Relaxed structures from a DFT study of a regular Ga-O bond near the interface of amorphous Al2O3 on amorphous In3GaZn2O8

They can include metastable forms and reference structures, such as a clean host or a free molecule. Learned potentials proposed many of the starting structures, and made any amorphous part.

A reaction's end (Al52Ga10H2In30O159Zn20), relaxed in r2SCAN:
273
Lattice="11 0 0 0 11 0 0 0 26.1985" pbc="T T T"
O 7.543 9.475 0.25
O 0.337 10.063 0.21
In 8.228 3.525 0.413
O 5.539 7.16 0.623
In 2.556 3.733 0.654
Zn 6.953 0.244 0.811
Zn 3.605 0.332 0.787
O 9.239 5.179 1.002
Ga 5.728 5.271 1.05
In 3.466 7.447 1.098
In 9.404 9.11 1.072
O 5.978 3.191 1.154
O 1.319 7.731 1.159
O 3.854 5.21 1.42
In 0.099 6.024 1.422
Zn 0.046 2.406 1.632
O 9.179 2.237 1.704
O 3.282 9.661 1.734
O 3.299 2.03 1.921
Zn 1.348 9.721 1.954
O 1.049 3.953 2.276
O 5.853 0.111 2.42
O 9.457 7.492 2.396
O 8.864 10.531 2.548
O 0.867 0.778 2.562
O 6.546 5.626 2.741
Zn 8.477 5.728 2.709
In 5.335 2.12 2.796
O 3.945 7.247 3.157
Zn 4.121 5.18 3.423
Ga 10.325 0.081 3.517
Ga 2.337 1.534 3.475
Zn 8.876 2.74 3.524
O 0.578 6.491 3.604
O 0.251 9.431 3.62
In 4.294 9.441 3.564
O 7.174 1.979 3.92
O 9.463 4.509 4.005
Ga 10.215 7.728 4.1
In 7.274 10.694 4.105
O 4.721 3.526 4.207
O 6.17 8.908 4.187
O 3.538 0.35 4.26
In 0.662 4.412 4.322
Zn 2.317 7.105 4.274
In 6.43 6.872 4.548
O 10.074 1.524 4.584
O 2.652 5.275 4.827
O 1.787 2.563 4.903
O 8.562 7.119 4.986
O 2.946 8.7 5.195
Zn 1.195 9.492 5.357
O 8.886 10.168 5.5
In 6.329 2.865 5.622
O 6.881 4.982 5.663
O 6.333 0.477 5.905
O 10.876 8.087 5.881
Zn 4.293 0.491 6.029
In 8.977 5.003 6.049
In 3.168 3.892 6.205
O 5.126 6.867 6.2
O 0.123 4.818 6.32
In 9.2 1.047 6.437
Zn 1.214 1.582 6.55
O 4.524 2.356 6.601
O 8.173 2.945 6.715
In 8.914 8.413 6.79
O 1.228 10.646 6.852
Zn 0.406 6.555 7.059
In 3.896 8.213 7.075
Zn 5.892 5.478 7.295
O 4.328 10.242 7.545
O 10.642 1.912 7.572
O 9.399 6.447 7.637
O 2.154 2.838 7.753
O 1.798 7.748 7.859
O 7.159 8.651 7.862
In 6.465 10.686 7.866
O 4.203 4.712 8.038
Ga 0.978 9.471 8.211
O 8.383 0.445 8.281
In 4.054 2.519 8.706
O 6.026 1.698 8.787
In 7.83 2.815 8.808
O 10.212 9.191 8.793
O 6.872 4.845 8.883
In 0.418 3.071 9.073
Zn 8.679 5.627 9.239
O 4.422 7.968 9.169
O 9.497 3.895 9.676
Zn 2.247 7.508 9.805
In 6.578 8.092 9.8
In 3.987 10.02 9.826
O 3.336 0.972 9.886
O 1.837 9.622 9.85
In 9.454 0.087 10.009
In 4.777 5.238 10.019
O 6.122 10.151 10.049
O 10.989 1.375 10.388
O 1.794 3.909 10.363
O 8.504 7.226 10.393
Ga 10.143 8.099 10.359
Zn 6.191 1.177 10.629
O 0.493 6.934 10.62
Zn 1.635 0.485 10.655
O 8.134 1.658 10.704
O 4.562 3.288 10.674
O 3.184 6.379 11.042
O 6.015 6.493 11.121
O 9.87 9.564 11.513
Ga 2.941 2.998 11.553
In 9.282 2.965 11.801
In 1.363 5.43 11.887
O 3.766 9.543 12.018
Zn 7.852 6.423 12.144
O 2.174 1.455 12.315
In 4.493 7.426 12.336
O 5.736 1.068 12.393
O 10.916 3.939 12.444
O 8.061 4.559 12.597
O 6.238 8.497 12.745
O 2.888 4.291 12.848
Zn 5.519 10.277 12.887
O 10.007 1.455 13.327
Ga 9.895 9.017 13.297
O 8.706 7.596 13.496
Ga 0.835 1.511 13.583
H 3.487 1.518 13.587
Ga 5.851 2.264 13.721
In 2.461 9.454 13.652
O 0.596 8.442 13.771
O 5.726 4.082 14.03
O 0.767 5.735 14.004
O 3.373 7.544 14.022
Al 10.934 4.227 14.167
O 4.042 1.956 14.258
Al 7.553 4.26 14.273
O 1.379 0.021 14.538
O 7.57 2.435 14.477
Zn 3.805 4.24 14.467
In 7.122 8.488 14.63
O 6.247 10.419 14.749
O 0.963 2.926 14.765
O 9.368 9.962 14.831
Al 0.7 7.136 14.974
O 9.418 4.479 15.062
In 9.062 1.122 15.204
O 7.279 5.725 15.386
H 4.479 1.449 15.477
O 3.031 9.393 15.747
O 4.013 5.755 15.922
O 10.166 7.288 15.896
Al 3.61 7.63 15.868
Al 8.965 5.973 15.987
O 5.586 7.675 15.973
O 1.883 6.894 16.226
O 5.113 1.488 16.31
Al 9.727 9.003 16.327
Al 1.798 10.558 16.26
Al 6.141 0.033 16.366
O 2.982 3.539 16.392
Al 5.734 5.862 16.393
Al 1.199 2.653 16.535
O 10.355 2.078 16.677
Al 2.351 5.22 16.722
O 8.043 8.505 16.657
O 7.813 0.411 16.826
O 2.033 1.155 16.929
O 0.265 9.755 16.939
O 0.611 4.331 17.067
Al 4.472 2.936 17.174
O 5.713 4.198 17.246
Al 9.749 3.588 17.408
Al 6.507 8.266 17.528
O 5.482 9.817 17.456
O 8.874 5.179 17.564
O 8.004 2.904 17.836
O 3.81 7.753 17.887
O 6.597 6.413 17.989
Al 7.245 4.486 18.132
O 2.569 10.276 18.268
Al 7.864 1.257 18.379
Al 4.051 9.403 18.376
O 2.513 5.323 18.479
O 4.088 2.169 18.671
Al 0.807 9.643 18.684
Al 2.474 1.141 18.795
O 1.368 2.593 18.843
Al 2.67 6.98 18.983
Al 1.069 4.393 19.101
O 6.4 0.646 19.189
O 10.144 3.512 19.206
O 1.286 8.019 19.176
O 6.797 8.556 19.285
O 10.117 9.121 19.287
O 9.279 0.912 19.395
O 0.004 5.775 19.468
O 0.747 0.236 19.576
Al 10.83 1.882 19.578
Al 7.178 6.83 19.723
O 7.465 4.761 19.893
Al 10.625 7.463 19.926
Al 9.399 5.06 19.974
Al 5.009 1.568 20.072
O 8.888 6.831 20.063
O 4.496 9.372 20.168
Al 6.333 10.023 20.307
Al 9.439 10.379 20.284
O 3.267 0.864 20.503
O 3.39 6.809 20.581
O 1.797 4.338 20.926
O 5.891 6.408 20.891
O 5.893 2.851 21.025
O 7.927 10.246 21.087
O 0.394 1.924 21.31
Al 6.106 4.654 21.342
Al 4.799 7.786 21.316
O 5.527 0.378 21.428
Al 0.93 0.211 21.479
Al 3.733 10.441 21.539
O 0.106 7.44 21.642
O 2.007 9.806 21.558
O 9.806 4.65 21.65
Al 2.908 5.516 21.667
O 10.373 10.438 21.758
O 6.138 8.799 21.996
Al 1.338 3.115 22.111
O 4.327 4.592 22.224
Al 6.491 1.683 22.341
Al 1.651 8.166 22.405
Al 0.076 5.769 22.54
O 3.596 8.325 22.593
O 8.149 2.3 22.712
Al 7.52 9.592 22.674
O 7.152 4.869 22.846
O 1.856 6.329 22.829
O 2.729 2.433 23.029
Al 8.787 4.106 22.993
O 3.937 10.915 23.333
O 0.609 4.068 23.355
Al 10.414 10.013 23.448
O 0.993 0.427 23.453
Al 4.115 3.413 23.53
O 8.942 8.913 23.488
O 6.993 0.095 23.585
O 5.555 2.393 23.711
O 9.78 5.89 23.788
Al 2.621 0.882 23.906
O 0.701 8.815 23.874
O 4.958 6.448 24.075
Al 6.506 5.773 24.244
Al 4.102 7.92 24.218
Al 8.534 1.525 24.285
Al 9.204 7.386 24.43
Al 5.378 10.802 24.369
O 9.806 0.329 24.593
O 9.314 3.362 24.618
O 5.343 9.101 24.839
O 7.508 7.122 24.853
Al 0.04 3.861 24.987
O 3.98 3.392 25.312
O 2.774 8.045 25.349
Al 0.508 0.61 25.378
O 2.324 0.634 25.584
Al 5.655 2.581 25.604
O 6.557 4.613 25.581
Al 0.983 8.405 25.63
O 7.434 1.786 25.665
O 5.162 0.765 25.847
O 10.229 7.765 25.806
Al 6.51 8.217 25.842
O 0.433 2.337 25.869
O 1.005 4.959 25.98

A reaction's end (Al52Ga10H2In30O159Zn20), relaxed in r2SCAN:
273
Lattice="11 0 0 0 11 0 0 0 26.1985" pbc="T T T"
O 7.546 9.48 0.241
O 0.337 10.071 0.205
In 8.244 3.527 0.396
In 2.56 3.748 0.642
O 5.548 7.17 0.626
Zn 6.943 0.243 0.807
Zn 3.6 0.341 0.771
O 9.229 5.189 1.01
Ga 5.735 5.279 1.046
O 5.979 3.196 1.148
In 3.471 7.458 1.1
In 9.402 9.113 1.071
O 1.319 7.738 1.155
O 3.858 5.222 1.417
In 0.094 6.034 1.409
Zn 0.051 2.419 1.622
O 9.182 2.245 1.707
O 3.276 9.676 1.736
O 3.295 2.036 1.914
Zn 1.341 9.721 1.956
O 1.043 3.978 2.263
O 5.856 0.113 2.426
O 9.453 7.499 2.401
O 0.867 0.793 2.565
O 8.86 10.523 2.566
Zn 8.466 5.735 2.717
In 5.338 2.123 2.788
O 6.532 5.637 2.753
O 3.936 7.266 3.165
Zn 4.127 5.187 3.42
Ga 10.328 0.093 3.512
Ga 2.344 1.541 3.475
Zn 8.871 2.731 3.531
O 0.575 6.512 3.608
O 0.253 9.443 3.634
In 4.284 9.454 3.568
O 7.164 1.969 3.94
O 9.446 4.506 4.011
Ga 10.204 7.739 4.112
In 7.269 10.702 4.141
O 4.715 3.524 4.199
O 6.155 8.926 4.209
O 3.549 0.366 4.277
In 0.651 4.436 4.308
Zn 2.314 7.122 4.292
O 10.048 1.508 4.605
In 6.421 6.889 4.567
O 2.658 5.286 4.821
O 1.771 2.577 4.89
O 8.55 7.129 5
O 2.942 8.719 5.225
Zn 1.181 9.5 5.384
In 6.311 2.882 5.625
O 8.858 10.165 5.554
O 6.861 4.997 5.673
O 10.855 8.097 5.896
Zn 4.32 0.49 6.045
O 6.352 0.488 5.985
In 8.968 4.995 6.058
In 3.131 3.892 6.201
O 5.141 6.914 6.247
O 0.12 4.847 6.303
In 9.161 1.042 6.468
Zn 1.168 1.598 6.529
O 4.507 2.369 6.601
O 8.132 2.954 6.738
In 8.89 8.409 6.827
O 1.164 10.665 6.875
Zn 0.393 6.568 7.068
In 3.884 8.243 7.118
Zn 5.87 5.481 7.306
O 10.598 2.02 7.509
O 4.307 10.288 7.611
O 9.37 6.431 7.654
O 2.121 2.833 7.754
O 1.778 7.759 7.88
O 7.162 8.712 7.935
O 4.169 4.715 8.048
In 6.449 10.744 7.995
Ga 0.929 9.472 8.228
O 8.375 0.532 8.375
In 4.008 2.529 8.685
In 7.816 2.789 8.837
O 10.176 9.16 8.811
O 5.971 1.723 8.893
O 6.83 4.843 8.908
In 0.362 3.032 9.104
O 4.386 7.981 9.212
Zn 8.646 5.611 9.256
O 9.453 3.882 9.733
Zn 2.248 7.508 9.831
O 1.834 9.639 9.844
In 6.563 8.11 9.851
In 3.974 10.084 9.86
O 3.285 1.063 10
In 4.774 5.254 10.014
In 9.299 0.089 10.173
O 6.094 10.145 10.163
O 10.913 1.323 10.368
O 1.762 3.821 10.399
O 8.488 7.195 10.433
Ga 10.13 8.067 10.363
Zn 1.548 0.436 10.662
O 4.589 3.291 10.685
O 0.498 6.92 10.653
O 8.01 1.713 10.821
Zn 5.986 1.702 10.859
O 3.171 6.331 11.064
O 5.999 6.49 11.157
Ga 2.945 2.869 11.523
O 9.841 9.524 11.544
In 9.176 2.991 11.922
In 1.361 5.361 11.903
O 3.735 9.527 11.999
Zn 7.83 6.41 12.192
O 2.1 1.377 12.336
In 4.481 7.46 12.314
O 10.804 4.002 12.526
O 5.58 1.17 12.577
O 7.913 4.552 12.704
O 6.236 8.541 12.74
Zn 5.595 10.321 12.688
O 2.863 4.145 12.841
O 9.958 1.403 13.308
Ga 9.911 8.953 13.322
H 3.194 1.263 13.532
O 8.679 7.566 13.536
Ga 0.759 1.437 13.597
In 2.461 9.434 13.648
O 0.61 8.356 13.752
O 3.389 7.517 14.014
O 0.891 5.661 14.072
O 3.775 1.202 14.335
Ga 5.769 1.851 14.281
O 5.541 3.74 14.265
Al 7.287 4.12 14.29
Al 10.986 4.195 14.26
Zn 3.753 4.377 14.436
O 7.632 2.376 14.5
O 1.26 10.921 14.534
In 7.128 8.585 14.62
O 6.346 10.544 14.734
O 0.982 2.838 14.773
O 9.377 9.918 14.833
Al 0.724 7.09 14.998
H 3.24 1.308 15.142
In 9.107 1.089 15.245
O 9.582 4.403 15.324
O 7.26 5.585 15.397
O 3.024 9.365 15.725
O 4.038 5.765 15.911
O 10.174 7.254 15.891
Al 3.627 7.626 15.86
O 5.618 7.676 15.944
Al 8.944 5.951 16.003
O 5.428 1.613 16.18
Al 1.774 10.496 16.243
O 3.047 3.513 16.318
O 1.913 6.891 16.252
Al 9.731 8.968 16.334
Al 6.214 0.061 16.405
Al 5.747 5.865 16.433
Al 1.246 2.621 16.57
O 8.051 8.46 16.639
O 10.422 2.035 16.723
Al 2.388 5.195 16.712
O 2.147 1.116 16.799
O 7.919 0.326 16.872
O 0.264 9.726 16.943
Al 4.58 2.897 17.049
O 0.694 4.334 17.033
Al 9.784 3.641 17.256
O 5.713 4.233 17.309
O 5.49 9.829 17.428
Al 6.517 8.27 17.518
O 8.883 5.222 17.628
O 8.046 2.909 17.769
O 3.845 7.753 17.872
O 6.605 6.445 17.987
Al 7.272 4.465 18.138
O 2.579 10.266 18.233
Al 7.922 1.273 18.362
Al 4.068 9.404 18.362
O 4.163 2.08 18.53
O 2.557 5.308 18.465
Al 2.548 1.123 18.722
O 1.425 2.563 18.713
Al 0.818 9.637 18.681
Al 2.687 6.973 18.953
O 10.218 3.529 19.119
Al 1.084 4.387 19.052
O 6.453 0.652 19.163
O 1.313 8.024 19.169
O 6.82 8.578 19.271
O 10.13 9.125 19.279
O 9.308 0.934 19.403
O 0.047 5.791 19.447
O 0.77 0.234 19.535
Al 10.867 1.883 19.489
Al 7.201 6.846 19.71
O 7.48 4.755 19.889
Al 9.429 5.062 19.899
Al 10.642 7.468 19.913
Al 5.051 1.578 20.004
O 8.911 6.835 20.04
O 4.512 9.386 20.15
Al 6.359 10.035 20.291
Al 9.453 10.39 20.271
O 3.309 0.894 20.436
O 3.411 6.814 20.553
O 1.827 4.316 20.876
O 5.915 6.426 20.881
O 5.895 2.863 20.988
O 7.946 10.253 21.082
O 0.434 1.937 21.234
Al 6.123 4.667 21.318
Al 4.806 7.796 21.304
Al 0.941 0.224 21.441
O 5.545 0.395 21.393
O 2.042 9.837 21.542
Al 3.763 10.489 21.498
O 9.818 4.657 21.6
Al 2.919 5.512 21.625
O 0.114 7.466 21.63
O 10.396 10.443 21.736
O 6.141 8.817 21.987
Al 1.351 3.118 22.076
O 4.34 4.604 22.205
Al 6.492 1.703 22.314
Al 1.67 8.175 22.386
Al 0.076 5.777 22.5
O 3.597 8.301 22.588
O 8.154 2.306 22.689
Al 7.53 9.601 22.665
O 7.162 4.872 22.831
O 1.855 6.317 22.784
O 2.741 2.44 23.006
Al 8.805 4.115 22.957
O 0.606 4.061 23.32
O 3.953 10.929 23.303
O 0.994 0.45 23.426
Al 10.429 10.022 23.427
Al 4.121 3.426 23.512
O 8.955 8.921 23.474
O 7 0.103 23.574
O 5.563 2.407 23.693
O 9.782 5.898 23.751
Al 2.627 0.886 23.879
O 0.721 8.828 23.862
O 4.969 6.443 24.09
Al 6.52 5.771 24.234
Al 4.107 7.913 24.213
Al 8.529 1.526 24.263
Al 9.213 7.391 24.411
Al 5.384 10.806 24.355
O 9.812 0.336 24.573
O 9.32 3.371 24.597
O 7.519 7.126 24.842
O 5.344 9.104 24.828
Al 0.051 3.857 24.958
O 3.984 3.399 25.299
O 2.78 8.042 25.347
Al 0.511 0.615 25.361
O 2.329 0.627 25.557
Al 5.662 2.591 25.591
O 6.567 4.616 25.577
Al 0.989 8.413 25.62
O 7.44 1.793 25.654
O 5.166 0.77 25.835
O 10.235 7.767 25.794
Al 6.514 8.218 25.83
O 0.44 2.34 25.859
O 1 4.961 25.96

A reaction's end (Al52Ga10H2In30O159Zn20), relaxed in r2SCAN:
273
Lattice="11 0 0 0 11 0 0 0 26.1985" pbc="T T T"
O 0.332 10.072 0.211
O 7.513 9.475 0.267
In 8.213 3.555 0.405
O 5.504 7.154 0.644
In 2.524 3.708 0.686
Zn 3.604 0.328 0.807
Zn 6.971 0.269 0.816
O 9.214 5.22 0.991
Ga 5.689 5.265 1.071
In 3.421 7.434 1.109
In 9.387 9.125 1.084
O 5.937 3.2 1.169
O 1.281 7.724 1.174
O 3.818 5.193 1.452
In 0.084 6.011 1.458
Zn 0.009 2.344 1.675
O 9.133 2.287 1.718
O 3.244 9.658 1.744
O 3.254 2.018 1.965
Zn 1.306 9.773 1.969
O 1.003 3.924 2.311
O 5.82 0.141 2.398
O 9.414 7.514 2.422
O 8.84 10.597 2.493
O 0.8 0.753 2.646
Zn 8.445 5.753 2.693
In 5.293 2.141 2.813
O 6.517 5.626 2.764
O 3.89 7.231 3.164
Ga 2.28 1.511 3.518
Zn 8.844 2.776 3.534
Zn 4.084 5.186 3.463
O 0.529 6.477 3.646
O 0.223 9.407 3.619
In 4.239 9.41 3.574
Ga 10.209 0.023 3.674
O 7.143 2.003 3.935
O 9.423 4.548 4.018
In 7.219 10.702 4.033
Ga 10.181 7.743 4.123
O 6.128 8.911 4.187
O 3.506 0.328 4.273
O 4.688 3.53 4.257
Zn 2.275 7.075 4.297
In 0.616 4.377 4.353
O 10.076 1.608 4.623
In 6.43 6.882 4.558
O 2.592 5.241 4.86
O 1.752 2.528 4.975
O 8.538 7.167 5.031
O 2.926 8.672 5.202
Zn 1.197 9.499 5.324
O 8.981 10.229 5.252
In 6.306 2.867 5.645
O 6.881 4.974 5.694
O 6.328 0.45 5.877
O 10.86 8.129 5.912
Zn 4.262 0.464 6.03
In 8.955 5.103 6.045
O 5.013 6.766 6.106
In 3.145 3.852 6.227
In 9.117 1.076 6.406
O 0.073 4.782 6.364
Zn 1.136 1.546 6.63
O 4.507 2.314 6.633
O 8.152 2.937 6.774
In 8.931 8.558 6.841
O 1.308 10.623 6.839
Zn 0.386 6.558 7.056
In 3.908 8.158 7.061
Zn 5.869 5.517 7.295
O 4.307 10.192 7.531
O 9.421 6.527 7.629
O 7.037 8.464 7.722
O 10.556 1.62 7.826
O 2.111 2.803 7.792
O 1.845 7.684 7.847
In 6.431 10.587 7.8
O 8.484 10.828 7.97
O 4.231 4.66 8.06
Ga 1.081 9.414 8.171
In 4.109 2.489 8.735
O 6.126 1.659 8.752
In 7.753 3.035 8.839
O 10.341 9.147 8.792
O 6.895 5.005 8.902
In 0.431 3.088 9.117
Zn 8.807 5.717 9.25
O 4.442 7.886 9.158
In 9.714 0.186 9.612
O 9.543 3.971 9.646
In 6.627 8.015 9.739
Zn 2.256 7.478 9.813
O 1.902 9.603 9.827
In 4.029 9.974 9.824
O 3.417 0.944 9.914
O 6.152 10.074 9.944
In 4.752 5.287 10.044
O 8.324 1.639 10.391
O 1.836 3.955 10.37
O 8.553 7.267 10.42
Ga 10.201 8.157 10.416
O 0.101 1.412 10.486
Zn 6.431 0.991 10.551
O 0.506 6.918 10.61
Zn 1.723 0.454 10.698
O 4.586 3.316 10.678
O 3.2 6.408 11.104
O 6.04 6.512 11.163
O 9.986 9.632 11.505
Ga 2.965 3.026 11.553
In 9.291 2.865 11.779
In 1.364 5.44 11.902
O 3.752 9.612 12.021
Zn 7.893 6.366 12.142
O 2.211 1.493 12.341
In 4.53 7.523 12.334
O 6.319 1.016 12.362
O 10.881 3.951 12.4
O 8.015 4.467 12.565
O 6.207 8.632 12.766
O 2.881 4.266 12.889
Zn 5.439 10.427 13.007
O 9.989 1.459 13.325
Ga 9.91 9.04 13.259
H 3.494 1.357 13.454
O 8.706 7.605 13.461
Ga 0.82 1.508 13.562
Ga 5.916 2.126 13.715
In 2.46 9.47 13.668
O 0.604 8.437 13.772
O 4.274 1.151 14.018
O 5.676 3.926 14.03
O 0.764 5.724 13.991
O 3.396 7.554 14.025
Al 10.904 4.224 14.125
Al 7.533 4.208 14.269
Zn 3.876 4.505 14.414
O 1.342 0.026 14.539
O 7.575 2.425 14.582
In 7.141 8.534 14.607
O 0.929 2.928 14.735
O 9.38 9.949 14.822
O 6.345 10.46 14.808
O 9.395 4.501 15.003
Al 0.693 7.127 14.962
In 9.056 1.092 15.218
O 7.238 5.699 15.346
H 4.496 1.301 15.433
O 3.011 9.401 15.755
O 4.032 5.779 15.929
Al 8.939 5.968 15.947
O 10.159 7.273 15.879
Al 3.611 7.653 15.875
O 5.596 7.699 15.979
O 5.102 1.504 16.25
O 1.886 6.88 16.206
O 2.984 3.543 16.321
Al 9.733 8.989 16.316
Al 1.779 10.57 16.263
Al 6.167 0.061 16.413
Al 5.75 5.892 16.416
Al 1.179 2.659 16.492
O 10.346 2.088 16.672
Al 2.333 5.207 16.715
O 8.054 8.495 16.653
O 7.84 0.404 16.882
O 2.016 1.173 16.923
O 0.255 9.758 16.947
Al 4.466 2.947 17.121
O 0.614 4.323 17.065
O 5.711 4.21 17.241
Al 9.74 3.582 17.426
O 8.857 5.169 17.524
Al 6.516 8.291 17.525
O 5.473 9.836 17.47
O 8.001 2.905 17.872
O 3.798 7.765 17.884
O 6.603 6.428 17.991
Al 7.241 4.486 18.138
O 2.559 10.296 18.266
Al 7.876 1.264 18.418
Al 4.039 9.415 18.382
O 2.511 5.321 18.471
O 4.1 2.175 18.628
Al 0.799 9.657 18.694
Al 2.479 1.162 18.787
O 1.372 2.6 18.876
Al 2.661 6.981 18.979
Al 1.067 4.396 19.111
O 6.396 0.656 19.195
O 10.146 3.522 19.217
O 1.283 8.028 19.174
O 6.795 8.569 19.287
O 10.115 9.131 19.305
O 9.284 0.928 19.436
O 0 5.783 19.465
O 0.742 0.242 19.6
Al 10.837 1.89 19.605
Al 7.176 6.841 19.727
O 7.464 4.778 19.896
Al 10.624 7.471 19.93
Al 9.398 5.069 19.992
Al 5.008 1.59 20.055
O 8.887 6.84 20.068
O 4.485 9.384 20.174
Al 6.325 10.032 20.313
Al 9.437 10.383 20.305
O 3.281 0.891 20.483
O 3.378 6.814 20.579
O 1.782 4.353 20.941
O 5.882 6.423 20.894
O 5.883 2.87 21.023
O 7.919 10.251 21.097
O 0.386 1.932 21.338
Al 4.781 7.799 21.321
O 5.521 0.398 21.429
Al 6.093 4.671 21.351
Al 0.916 0.217 21.509
Al 3.736 10.48 21.535
O 0.107 7.448 21.646
O 2.014 9.83 21.577
O 9.805 4.657 21.664
Al 2.895 5.531 21.678
O 10.365 10.437 21.782
O 6.118 8.814 22.002
Al 1.328 3.13 22.13
O 4.315 4.606 22.232
Al 6.47 1.704 22.349
Al 1.645 8.179 22.419
Al 0.067 5.781 22.56
O 3.58 8.309 22.607
O 8.131 2.313 22.724
Al 7.501 9.603 22.683
O 1.844 6.336 22.846
O 7.139 4.883 22.855
O 2.722 2.444 23.037
Al 8.778 4.122 23.008
O 3.932 10.926 23.337
O 0.599 4.076 23.381
O 0.989 0.439 23.476
Al 4.098 3.435 23.547
O 8.915 8.913 23.499
Al 10.388 10.005 23.47
O 6.976 0.102 23.599
O 5.541 2.418 23.72
O 9.755 5.903 23.792
Al 2.621 0.895 23.923
O 0.686 8.819 23.885
O 4.931 6.436 24.104
Al 4.078 7.911 24.235
Al 8.514 1.529 24.293
Al 6.485 5.775 24.26
Al 9.172 7.391 24.447
Al 5.364 10.798 24.384
O 9.79 0.333 24.601
O 9.304 3.371 24.629
O 7.48 7.124 24.874
O 5.316 9.096 24.853
Al 0.032 3.852 25.012
O 3.954 3.396 25.33
Al 0.503 0.612 25.381
O 2.748 8.04 25.363
O 2.322 0.653 25.602
Al 5.632 2.587 25.616
O 6.535 4.614 25.596
Al 0.958 8.408 25.646
O 7.418 1.802 25.675
O 10.199 7.788 25.813
O 5.146 0.772 25.851
O 0.411 2.329 25.903
Al 6.479 8.215 25.867
O 0.988 4.948 26.013
